Relaxed structures: In0.25Al0.375Ga0.375As/Al0.0625Ga0.9375As on GaAs(001)

Each layer is strained to the substrate's lattice, and an alloy is one quasirandom cell.

A superlattice of the two layers (Al13As48Ga29In6), relaxed in r2SCAN:
96
Lattice="7.9917 0 0 0 7.9917 0 0 0 34.5729" pbc="T T T"
Al 4.019 4.013 0.716
Al 7.968 4.015 0.706
Al 4.022 7.97 0.771
In 7.963 7.973 0.767
As 1.994 4.089 2.069
As 5.997 3.996 2.169
As 2.092 7.889 2.241
As 5.894 0.002 2.346
In 2.01 2.051 3.667
Al 5.981 2.056 3.679
Ga 2.011 5.928 3.67
Al 5.982 5.937 3.673
As 0.001 5.895 5.08
As 3.996 5.88 5.1
As 4.09 2.1 5.188
As 7.898 2.091 5.168
Ga 4.005 4.012 6.656
Ga 7.982 4.013 6.651
In 4.005 7.964 6.653
In 7.981 7.967 6.655
As 2.009 3.999 8.078
As 5.982 4.005 8.091
As 1.998 7.991 8.278
As 5.992 7.988 8.297
Ga 2.012 2.052 9.594
Al 5.974 2.052 9.592
Ga 2.015 5.942 9.593
Ga 5.979 5.94 9.581
As 7.985 2.122 10.974
As 7.979 5.875 10.955
As 4.012 5.969 11.036
As 3.997 2.022 11.059
Al 4.01 4.01 12.494
Al 7.973 4.012 12.498
Al 4.013 7.977 12.454
In 7.967 7.982 12.455
As 1.996 4.091 13.867
As 2.093 7.898 13.928
As 5.889 0.007 14.02
As 5.989 3.995 13.953
In 2.013 2.015 15.413
Al 5.975 2.017 15.414
Ga 2.016 5.978 15.411
Al 5.978 5.981 15.4
As 7.988 6 16.814
As 4.091 2.014 16.946
As 7.893 1.996 16.909
As 4.002 5.977 16.854
Ga 4.009 4.018 18.322
Ga 7.977 4.02 18.277
Ga 4.011 7.971 18.294
Al 7.978 7.973 18.277
As 1.988 4.001 19.696
As 6.003 4.019 19.73
As 1.994 7.988 19.685
As 6.001 7.968 19.719
Ga 1.996 1.996 21.105
Ga 5.996 1.996 21.113
Ga 1.996 5.996 21.116
Ga 5.995 5.996 21.155
As 0.003 1.996 22.53
As 3.994 1.999 22.527
As 0.009 5.996 22.548
As 3.987 5.994 22.544
Ga 0.003 0.004 23.952
Ga 3.993 0.004 23.952
Ga 0.004 3.993 23.951
Ga 3.993 3.993 23.951
As 1.996 0.002 25.366
As 5.997 0.001 25.362
As 1.999 3.994 25.368
As 5.994 3.995 25.363
Ga 1.996 1.998 26.778
Ga 5.998 1.998 26.778
Ga 1.996 5.994 26.779
Ga 5.998 5.994 26.779
As 0.004 1.997 28.198
As 3.994 1.989 28.181
As 0.002 5.995 28.203
As 3.996 6.002 28.186
Al 0.006 0.004 29.615
Ga 3.994 0.003 29.611
Ga 0.004 3.993 29.616
Ga 3.993 3.992 29.573
As 2.002 0.002 31.035
As 5.994 0.011 31.017
As 2.023 3.994 31.014
As 5.971 3.985 30.996
Ga 2.022 2.006 32.447
Ga 5.971 2.006 32.44
Ga 2.025 5.986 32.439
Ga 5.974 5.986 32.394
As 7.989 2.077 33.815
As 7.972 5.914 33.774
As 3.999 1.984 33.913
As 4.025 6.005 33.871
